Relaxed structures: In0.1875Al0.25Ga0.5625As/Al0.4375Ga0.5625As on GaAs(001)

Each layer is strained to the substrate's lattice, and an alloy is one quasirandom cell.

A superlattice of the two layers (Al17As48Ga26In5), relaxed in r2SCAN:
96
Lattice="7.9917 0 0 0 7.9917 0 0 0 34.4342" pbc="T T T"
Al 4.022 0.02 0.748
Ga 4.013 3.975 0.693
Ga 7.963 3.975 0.727
In 7.962 0.018 0.751
As 2.012 3.91 2.082
As 2.095 0.107 2.208
As 5.966 3.995 2.178
As 5.89 7.989 2.314
Ga 2.041 2.049 3.656
Al 5.964 2.035 3.658
In 2.035 5.965 3.654
Al 5.954 5.956 3.665
As 0.006 2.098 5.019
As 4.002 2.019 5.138
As 7.897 5.898 5.105
As 4.088 5.994 5.224
Ga 4.007 0.027 6.602
In 7.981 0.025 6.579
Ga 4.006 3.986 6.588
Ga 7.982 3.978 6.579
As 2.01 3.996 7.992
As 5.983 3.989 8.007
As 2.086 0.003 8.101
As 5.905 0.011 8.122
Ga 2.035 2.035 9.464
Ga 5.96 2.039 9.459
Ga 2.036 5.958 9.467
Al 5.962 5.96 9.464
As 7.981 2.083 10.803
As 7.991 5.9 10.823
As 4.011 2.016 10.922
As 4.002 5.977 10.943
Al 4.012 0.013 12.342
In 7.967 0.007 12.339
Ga 7.974 3.977 12.322
Ga 4.007 3.982 12.364
As 1.984 3.911 13.725
As 2.091 0.096 13.804
As 6 3.995 13.805
As 5.889 7.985 13.894
Ga 2.015 2.024 15.267
Al 5.984 2.015 15.259
In 2.008 5.977 15.278
Al 5.979 5.972 15.27
As 4.003 2.025 16.706
As 7.99 2 16.676
As 4.093 5.974 16.799
As 7.887 5.992 16.772
Ga 4.012 0.022 18.141
Al 7.979 0.02 18.13
Al 7.979 3.975 18.134
Ga 4.012 3.978 18.182
As 1.995 0.006 19.536
As 1.988 3.988 19.55
As 5.999 0.025 19.571
As 6.007 3.971 19.584
Al 1.998 1.996 20.968
Ga 5.994 1.996 21.01
Ga 1.999 5.994 20.955
Ga 5.994 5.994 20.964
As 0.011 1.992 22.398
As 3.986 1.996 22.396
As 0.003 5.996 22.38
As 3.995 5.993 22.378
Ga 0.002 3.999 23.799
Ga 3.995 3.999 23.802
Al 0.003 7.986 23.801
Ga 3.996 7.986 23.803
As 1.999 3.995 25.222
As 5.994 3.991 25.219
As 1.995 7.988 25.216
As 5.998 7.99 25.214
Al 1.996 1.992 26.629
Al 5.996 1.991 26.635
Al 1.995 5.995 26.624
Ga 5.993 5.993 26.629
As 3.994 1.987 28.039
As 0.004 5.992 28.046
As 3.991 5.999 28.034
As 0.002 1.993 28.053
Ga 3.994 3.999 29.434
Al 0.004 3.998 29.461
Al 0.004 7.983 29.466
Ga 3.995 7.984 29.471
As 5.977 4.005 30.847
As 2.015 3.994 30.864
As 1.995 7.987 30.896
As 5.997 7.979 30.879
Al 2.02 2.01 32.293
Ga 5.975 2.011 32.253
Ga 2.016 5.976 32.303
Ga 5.971 5.976 32.297
As 7.973 2.084 33.635
As 4.018 1.982 33.712
As 7.986 5.907 33.679
As 3.997 6.005 33.756
